Relaxed point defects in BeZnSe2 (Pna21)

Each is one defect in a periodic cell, named by the atoms that it adds and removes. Nearby atoms may have rearranged, and its site needn't be the most stable one. Unless it was free, the lattice is the bulk crystal's, which may come from another functional.

Be in place of one Se atom (Be17Se31Zn16, charge -3, atomic moments summing to 0.6 μB), relaxed in r2SCAN:
64
Lattice="-6.5847 -7.6504 6.2827 6.5847 -7.6504 6.2827 -6.5847 7.6504 6.2827" pbc="T T T"
Se 0.634 -2.746 2.487
Be -0.516 -0.916 3.173
Se -3.763 -3.014 5.401
Se -0.437 -0.863 5.429
Se -3.943 -6.598 5.646
Se 2.626 -6.627 5.622
Se -0.636 -4.892 5.65
Se -3.941 1.027 5.663
Be -6.095 -6.69 6.321
Be 0.501 -6.708 6.344
Be -2.79 -4.77 6.322
Be 3.792 -4.827 6.278
Zn 0.579 -2.879 6.329
Zn -2.728 -1.022 6.328
Be -6.081 0.878 6.325
Be -2.718 2.833 6.311
Zn -5.998 4.753 6.316
Zn -6.009 -3.007 6.711
Se 3.648 -4.719 8.511
Se 0.443 -6.817 8.593
Se -6.19 -6.75 8.556
Se -2.849 -4.636 8.569
Se -6.148 0.823 8.582
Se -2.864 2.979 8.568
Se 0.657 -10.393 8.663
Se -2.667 -8.708 8.806
Se 3.934 -8.726 8.793
Se 0.629 -2.768 8.785
Be -5.823 -2.593 8.784
Se -2.563 -1.029 8.771
Zn -7.123 -4.322 9.031
Zn -3.92 -6.659 9.434
Zn -3.869 0.922 9.447
Be -3.815 -10.513 9.455
Be 2.703 -10.535 9.461
Be -0.47 -8.687 9.475
Zn 2.714 -6.722 9.503
Zn -0.613 -4.802 9.485
Be -3.838 -2.754 9.461
Be -0.473 -0.926 9.461
Zn -7.145 2.861 9.472
Be -7.109 -0.999 9.555
Zn -6.017 -2.941 10.889
Se -3.741 -10.634 11.702
Se -0.42 -8.575 11.712
Se -10.32 -3.008 11.69
Se -3.634 -3.005 11.744
Se -0.435 -0.863 11.715
Se -0.675 -12.585 11.84
Se -7.085 -0.81 11.776
Se -3.93 -6.603 11.904
Se -7.254 -4.956 11.907
Se -0.617 -4.938 11.94
Zn -2.658 -8.6 12.609
Be -6.096 -6.655 12.596
Be -2.766 -4.806 12.618
Zn -9.316 -0.977 12.641
Zn -2.724 -0.982 12.633
Se -6.111 -6.785 14.852
Se -2.827 -4.692 14.864
Se -2.666 -8.726 15.068
Be -3.812 -10.541 15.709
Zn -7.114 -4.683 15.687
Zn -3.864 -6.715 15.762

Se in place of one Zn atom (Be40Se81Zn39, charge +2), relaxed in r2SCAN:
160
Lattice="0 15.3008 0 6.5847 7.6504 -12.5655 -13.1693 7.6504 -6.2827" pbc="T T T"
Se -6.115 16.127 -16.59
Se -2.833 18.261 -16.582
Se -6.123 23.824 -16.582
Se -2.834 25.936 -16.601
Se -2.645 14.234 -16.392
Se -2.639 21.907 -16.374
Se -5.936 27.835 -16.387
Se -5.937 20.183 -16.266
Be -3.796 12.436 -15.697
Be -7.1 14.322 -15.697
Be -0.508 14.336 -15.701
Zn -3.852 16.23 -15.66
Zn -7.218 18.072 -15.669
Zn -0.546 18.174 -15.687
Be -3.703 20.086 -15.691
Be -0.487 21.995 -15.696
Be -7.144 22.078 -15.698
Zn -3.854 23.933 -15.663
Zn -0.565 25.833 -15.694
Zn -7.182 25.852 -15.677
Se -3.738 12.324 -13.454
Se 2.853 12.319 -13.459
Se -7.033 14.448 -13.455
Se -0.441 14.451 -13.456
Se -3.73 19.979 -13.463
Se 2.85 19.972 -13.457
Se -7.03 22.102 -13.467
Se -0.439 22.103 -13.454
Se -0.641 10.412 -13.254
Se 2.641 16.379 -13.264
Se 2.645 24.003 -13.259
Se -3.931 16.36 -13.235
Se -7.223 18.063 -13.245
Se -0.643 18.064 -13.249
Se -3.933 24.02 -13.238
Se -7.231 25.715 -13.245
Be -2.776 10.522 -12.561
Zn -6.001 12.424 -12.552
Zn 0.564 12.421 -12.552
Zn -9.302 14.352 -12.563
Be -6.068 16.249 -12.56
Be 0.5 16.262 -12.562
Be -9.374 18.165 -12.567
Be -2.776 18.157 -12.561
Be 3.797 18.17 -12.555
Zn 0.579 20.072 -12.551
Zn -9.311 22.001 -12.562
Be -6.07 23.921 -12.565
Be 0.499 23.916 -12.559
Be -9.368 25.817 -12.569
Be 3.729 10.505 -12.538
Zn -2.707 14.344 -12.548
Zn 3.76 14.358 -12.517
Zn -5.997 20.077 -12.547
Zn -2.705 22.016 -12.548
Zn 3.86 21.993 -12.542
Se 0.441 8.499 -10.315
Se -9.429 10.624 -10.307
Se -2.841 10.631 -10.317
Se 3.729 10.63 -10.313
Se -6.136 16.145 -10.315
Se 0.441 16.15 -10.318
Se -9.426 18.283 -10.32
Se -2.844 18.278 -10.318
Se 3.736 18.281 -10.313
Se -6.136 23.799 -10.318
Se 3.936 6.59 -10.104
Se -5.937 12.538 -10.11
Se 0.647 12.543 -10.114
Se -9.236 14.245 -10.107
Se -2.644 14.237 -10.11
Se 3.924 14.248 -10.101
Se -5.939 20.189 -10.113
Se 0.642 20.191 -10.11
Se -9.23 21.885 -10.12
Se -2.647 21.889 -10.112
Be -10.397 12.447 -9.514
Zn -3.862 8.603 -9.418
Zn 2.695 8.587 -9.408
Zn -7.147 10.528 -9.421
Zn -0.575 10.533 -9.418
Be -3.796 12.44 -9.426
Be 2.769 12.441 -9.41
Be -7.087 14.335 -9.433
Be -0.511 14.341 -9.422
Zn -3.861 16.249 -9.415
Zn -10.457 16.265 -9.43
Zn 2.693 16.275 -9.404
Zn -7.154 18.175 -9.415
Zn -0.578 18.181 -9.419
Be -10.385 20.09 -9.425
Be -3.798 20.089 -9.431
Be 2.774 20.093 -9.426
Be -7.093 21.991 -9.429
Be -0.512 21.989 -9.426
Zn -10.445 23.888 -9.417
Se 2.845 4.672 -7.174
Se -0.451 6.805 -7.174
Se -10.218 12.344 -7.184
Se -3.734 12.325 -7.178
Se 2.843 12.322 -7.174
Se -7.021 14.447 -7.178
Se -0.447 14.452 -7.175
Se -10.322 19.978 -7.173
Se -3.74 19.979 -7.182
Se -7.023 22.102 -7.181
Se -10.508 8.698 -6.965
Se -3.94 8.721 -6.973
Se 2.65 8.713 -6.97
Se -7.237 10.425 -6.968
Se -0.645 10.412 -6.975
Se -10.517 16.388 -6.975
Se -3.935 16.366 -6.972
Se 2.653 16.368 -6.969
Se -7.22 18.067 -6.972
Se -0.644 18.058 -6.97
Zn 0.571 4.77 -6.308
Zn -2.725 6.71 -6.288
Be -6.071 8.603 -6.284
Be 0.509 8.616 -6.301
Be -2.781 10.516 -6.287
Se -12.598 12.426 -6.281
Zn -5.986 12.422 -6.26
Zn 0.569 12.422 -6.276
Zn -2.715 14.355 -6.273
Be -6.065 16.273 -6.281
Be 0.513 16.257 -6.298
Be -9.346 18.185 -6.28
Be -2.785 18.168 -6.3
Zn -12.575 20.069 -6.256
Zn -6 20.076 -6.269
Zn -9.273 21.984 -6.261
Be -12.603 8.521 -6.248
Be -9.338 10.436 -6.23
Zn -9.242 14.471 -6.219
Be -12.611 16.348 -6.231
Se -6.142 8.493 -4.039
Se 0.449 8.507 -4.042
Se -2.845 10.629 -4.036
Se 0.461 16.131 -4.041
Se -6.137 16.152 -4.034
Se -2.864 18.275 -4.043
Se -5.935 4.892 -3.826
Se 0.629 4.886 -3.819
Se -2.655 6.587 -3.833
Se -5.938 12.541 -3.824
Se 0.648 12.537 -3.83
Se -2.643 14.233 -3.827
Zn -0.591 2.855 -3.232
Be -0.522 6.702 -3.223
Zn -3.876 8.605 -3.15
Be -3.805 4.787 -3.148
Zn -0.582 10.537 -3.148
Be -3.799 12.439 -3.141
Be -0.51 14.329 -3.149
Zn -3.873 16.235 -3.143
Se -0.518 6.955 -0.922
Se -0.456 14.437 -0.891
Se -0.705 2.591 -0.741
Se -0.65 10.414 -0.695

Se in place of one Be atom (Be39Se81Zn40, charge +2), relaxed in r2SCAN:
160
Lattice="0 15.3008 0 6.5847 7.6504 -12.5655 -13.1693 7.6504 -6.2827" pbc="T T T"
Se -2.832 18.287 -16.592
Se -6.137 23.801 -16.598
Se -2.847 25.926 -16.597
Se -2.64 14.215 -16.379
Se -5.932 20.203 -16.385
Se -2.653 21.883 -16.39
Se -5.941 27.824 -16.379
Se -6.131 16.16 -16.295
Be -3.8 12.417 -15.681
Be -7.146 14.243 -15.653
Be -0.491 14.333 -15.696
Zn -0.548 18.178 -15.689
Be -3.791 20.094 -15.682
Be -7.102 22.008 -15.7
Be -0.516 21.99 -15.702
Zn -3.867 23.898 -15.692
Zn -7.182 25.807 -15.685
Zn -0.578 25.825 -15.695
Zn -3.725 16.252 -15.633
Zn -7.233 18.302 -15.626
Se 2.821 12.343 -13.458
Se -0.444 14.456 -13.454
Se 2.83 19.956 -13.465
Se -7.026 22.103 -13.458
Se -0.453 22.102 -13.457
Se -3.737 12.32 -13.447
Se -7.038 14.44 -13.435
Se -3.737 19.975 -13.449
Se -0.65 10.411 -13.254
Se 2.644 16.367 -13.255
Se -0.644 18.056 -13.25
Se -3.939 24.014 -13.254
Se 2.625 24.019 -13.261
Se -3.927 16.36 -13.22
Se -7.233 18.07 -13.219
Se -7.226 25.71 -13.25
Be -2.785 10.506 -12.561
Be -6.075 16.259 -12.551
Be 0.512 16.263 -12.555
Be -9.38 18.166 -12.551
Be -2.774 18.172 -12.552
Be 3.792 18.155 -12.553
Zn 0.554 20.071 -12.551
Zn -9.294 21.997 -12.574
Zn -2.719 22.011 -12.55
Be -6.071 23.911 -12.564
Be 0.482 23.911 -12.562
Be -9.361 25.819 -12.578
Be 3.672 10.53 -12.525
Zn -5.997 12.404 -12.544
Zn 0.542 12.423 -12.536
Zn -2.702 14.338 -12.537
Zn -9.319 14.35 -12.548
Zn 3.855 14.366 -12.541
Zn -5.996 20.09 -12.54
Zn 3.704 21.989 -12.497
Se 0.439 8.495 -10.318
Se -9.407 10.646 -10.325
Se -2.846 10.627 -10.317
Se 3.714 10.616 -10.303
Se -6.134 16.146 -10.312
Se 0.446 16.149 -10.31
Se -9.436 18.274 -10.308
Se -2.837 18.279 -10.313
Se 3.732 18.274 -10.313
Se -6.133 23.796 -10.316
Se 3.92 6.585 -10.091
Se -5.936 12.543 -10.108
Se 0.637 12.541 -10.102
Se -9.236 14.236 -10.108
Se -2.646 14.236 -10.102
Se 3.934 14.233 -10.106
Se -5.933 20.184 -10.104
Se 0.639 20.188 -10.111
Se -9.217 21.861 -10.124
Se -2.649 21.886 -10.109
Zn -10.404 23.889 -9.553
Zn -3.86 8.599 -9.413
Zn 2.684 8.591 -9.389
Zn -7.132 10.529 -9.419
Zn -0.583 10.525 -9.416
Be -10.38 12.441 -9.428
Be -3.798 12.435 -9.424
Be 2.766 12.446 -9.416
Be -7.096 14.339 -9.426
Be -0.511 14.345 -9.418
Zn -10.46 16.246 -9.414
Zn 2.708 16.244 -9.414
Zn -3.862 16.253 -9.417
Zn -7.159 18.175 -9.417
Zn -0.572 18.177 -9.408
Be -10.389 20.081 -9.436
Be -3.794 20.087 -9.424
Be 2.764 20.071 -9.418
Be -7.076 21.984 -9.434
Be -0.517 21.987 -9.421
Se 2.847 4.671 -7.178
Se -0.45 6.801 -7.174
Se -10.319 12.324 -7.172
Se -3.73 12.323 -7.177
Se 2.845 12.32 -7.174
Se -7.033 14.456 -7.178
Se -0.438 14.457 -7.167
Se -10.325 19.96 -7.177
Se -3.728 19.973 -7.177
Se -6.982 22.095 -7.182
Se -10.19 8.689 -7.062
Se -3.927 8.713 -6.969
Se 2.647 8.714 -6.958
Se -7.188 10.424 -6.972
Se -0.648 10.406 -6.972
Se -10.525 16.362 -6.969
Se -3.943 16.365 -6.975
Se 2.654 16.364 -6.963
Se -7.227 18.062 -6.974
Se -0.639 18.059 -6.96
Zn 0.578 4.778 -6.29
Zn -2.715 6.702 -6.267
Se -12.634 8.618 -6.287
Be -6.049 8.613 -6.272
Be 0.504 8.61 -6.285
Be -2.78 10.513 -6.282
Zn 0.572 12.412 -6.298
Zn -5.984 12.454 -6.266
Zn -9.29 14.367 -6.263
Zn -2.714 14.36 -6.306
Be -12.656 16.264 -6.276
Be -6.078 16.263 -6.283
Be 0.518 16.264 -6.291
Be -9.356 18.144 -6.277
Be -2.784 18.159 -6.302
Zn -5.984 20.052 -6.266
Be -9.276 10.603 -6.248
Zn -12.539 12.551 -6.237
Zn -12.546 19.944 -6.221
Zn -9.181 21.864 -6.226
Se -6.138 8.493 -4.03
Se 0.446 8.497 -4.037
Se -2.852 10.627 -4.031
Se -6.143 16.145 -4.032
Se 0.453 16.15 -4.007
Se -2.872 18.274 -4.049
Se -5.943 4.883 -3.825
Se 0.658 4.91 -3.839
Se -2.651 6.579 -3.823
Se -5.943 12.544 -3.826
Se 0.646 12.525 -3.844
Se -2.667 14.238 -3.849
Zn -0.591 2.919 -3.275
Be -0.531 14.308 -3.257
Be -0.517 6.699 -3.151
Be -3.811 12.433 -3.153
Be -3.813 4.791 -3.149
Zn -3.868 8.592 -3.136
Zn -0.586 10.518 -3.149
Zn -3.88 16.245 -3.147
Se -0.606 14.217 -0.961
Se -0.466 6.829 -0.898
Se -0.808 3.023 -0.785
Se -0.66 10.392 -0.699

One Zn vacancy (Be40Se80Zn39, charge -2), relaxed in r2SCAN:
159
Lattice="0 15.3008 0 6.5847 7.6504 -12.5655 -13.1693 7.6504 -6.2827" pbc="T T T"
Se -6.155 16.162 -16.597
Se -2.858 18.297 -16.606
Se -6.148 23.79 -16.606
Se -2.849 25.93 -16.595
Se -5.923 20.221 -16.481
Se -2.653 14.245 -16.387
Se -2.654 21.878 -16.401
Se -5.945 27.845 -16.393
Be -3.808 12.444 -15.711
Be -0.513 14.344 -15.709
Be -7.09 14.358 -15.707
Zn -3.885 16.275 -15.718
Zn -0.603 18.185 -15.705
Zn -7.098 18.284 -15.744
Be -3.888 20.1 -15.712
Be -7.045 21.922 -15.712
Be -0.531 21.992 -15.716
Zn -3.88 23.879 -15.721
Zn -7.149 25.813 -15.701
Zn -0.581 25.827 -15.7
Se -3.741 12.326 -13.455
Se 2.865 12.322 -13.456
Se -7.034 14.457 -13.451
Se -0.449 14.454 -13.455
Se 2.835 19.972 -13.455
Se -0.458 22.102 -13.458
Se -3.743 19.972 -13.44
Se -7.035 22.111 -13.44
Se -3.938 16.371 -13.254
Se -7.233 18.061 -13.262
Se -0.645 18.058 -13.252
Se -3.94 24.018 -13.257
Se 2.634 24.008 -13.251
Se -0.643 10.416 -13.25
Se 2.66 16.345 -13.237
Se -7.229 25.714 -13.247
Be -2.783 10.512 -12.567
Be 3.875 10.49 -12.595
Zn -6.015 12.426 -12.551
Zn 0.61 12.427 -12.566
Zn 4.011 14.338 -12.596
Zn -2.72 14.362 -12.556
Be -6.08 16.276 -12.566
Be 0.525 16.261 -12.566
Be -9.357 18.167 -12.562
Be -2.783 18.17 -12.56
Be 3.801 18.156 -12.571
Zn -6.019 20.072 -12.564
Zn 0.569 20.074 -12.554
Zn -2.729 22.002 -12.552
Zn 3.869 22.008 -12.562
Be -6.078 23.911 -12.555
Be 0.508 23.907 -12.566
Be -9.369 25.813 -12.556
Zn -9.302 14.353 -12.538
Zn -9.296 22.006 -12.54
Se 0.452 8.499 -10.309
Se -9.437 10.62 -10.315
Se -2.844 10.629 -10.312
Se 3.755 10.629 -10.319
Se -6.135 16.149 -10.311
Se 0.456 16.147 -10.31
Se -9.431 18.274 -10.309
Se -2.839 18.281 -10.306
Se 3.74 18.276 -10.313
Se -6.138 23.802 -10.302
Se 3.935 6.588 -10.11
Se -5.948 12.536 -10.103
Se 0.649 12.541 -10.112
Se -9.233 14.235 -10.101
Se -2.652 14.237 -10.106
Se 3.955 14.227 -10.122
Se -5.941 20.191 -10.102
Se 0.646 20.192 -10.106
Se -9.237 21.892 -10.096
Se -2.651 21.887 -10.101
Zn -3.868 8.602 -9.406
Zn 2.737 8.621 -9.409
Zn -7.188 10.526 -9.396
Zn -0.569 10.532 -9.411
Be -3.811 12.437 -9.418
Be 2.803 12.436 -9.437
Be -7.103 14.343 -9.41
Be -0.507 14.339 -9.424
Zn -10.457 16.239 -9.387
Zn 2.743 16.225 -9.412
Zn -3.869 16.254 -9.408
Zn -7.165 18.18 -9.417
Zn -0.565 18.177 -9.403
Be -10.386 20.087 -9.418
Be -3.807 20.087 -9.41
Be 2.789 20.087 -9.417
Be -7.098 21.99 -9.414
Be -0.509 21.994 -9.415
Zn -10.479 23.906 -9.397
Be -10.375 12.426 -9.34
Se 2.841 4.674 -7.168
Se -0.44 6.8 -7.168
Se -10.421 12.302 -7.163
Se -3.747 12.324 -7.168
Se 2.849 12.327 -7.172
Se -7.05 14.458 -7.167
Se -0.447 14.453 -7.171
Se -10.325 19.974 -7.17
Se -3.737 19.974 -7.161
Se -7.036 22.106 -7.164
Se -10.536 8.722 -6.964
Se -3.931 8.713 -6.962
Se 2.652 8.716 -6.962
Se -7.228 10.406 -6.962
Se -0.641 10.415 -6.965
Se -10.518 16.358 -6.957
Se -3.937 16.364 -6.963
Se 2.645 16.362 -6.963
Se -7.23 18.061 -6.968
Se -0.641 18.069 -6.962
Zn -2.703 6.702 -6.253
Be -6.075 8.619 -6.276
Be 0.516 8.613 -6.269
Be -12.72 8.673 -6.305
Be -2.782 10.517 -6.276
Be -9.406 10.583 -6.324
Zn -6.032 12.43 -6.279
Zn 0.585 12.427 -6.265
Zn -9.373 14.253 -6.308
Zn -2.717 14.351 -6.269
Be -12.697 16.212 -6.328
Be -6.084 16.253 -6.282
Be 0.508 16.266 -6.265
Be -9.377 18.153 -6.285
Be -2.777 18.163 -6.263
Zn -12.606 20.077 -6.279
Zn -6.013 20.073 -6.271
Zn -9.322 22.023 -6.273
Zn 0.58 4.775 -6.213
Se -6.135 8.504 -4.024
Se 0.45 8.501 -4.03
Se -2.845 10.627 -4.029
Se -6.133 16.149 -4.03
Se 0.43 16.162 -4.025
Se -2.826 18.286 -4.024
Se -5.944 4.889 -3.827
Se 0.645 4.89 -3.802
Se -2.644 6.589 -3.818
Se -5.944 12.541 -3.829
Se 0.644 12.544 -3.824
Se -2.655 14.237 -3.828
Be -3.797 4.787 -3.129
Be -0.503 6.707 -3.052
Zn -3.863 8.593 -3.109
Zn -0.567 10.523 -3.125
Be -3.808 12.436 -3.139
Be -0.511 14.349 -3.137
Zn -3.856 16.267 -3.125
Zn -0.568 2.89 -3.002
Se -0.356 6.74 -0.875
Se -0.451 14.452 -0.893
Se -0.649 10.419 -0.689
Se -0.617 2.822 -0.625
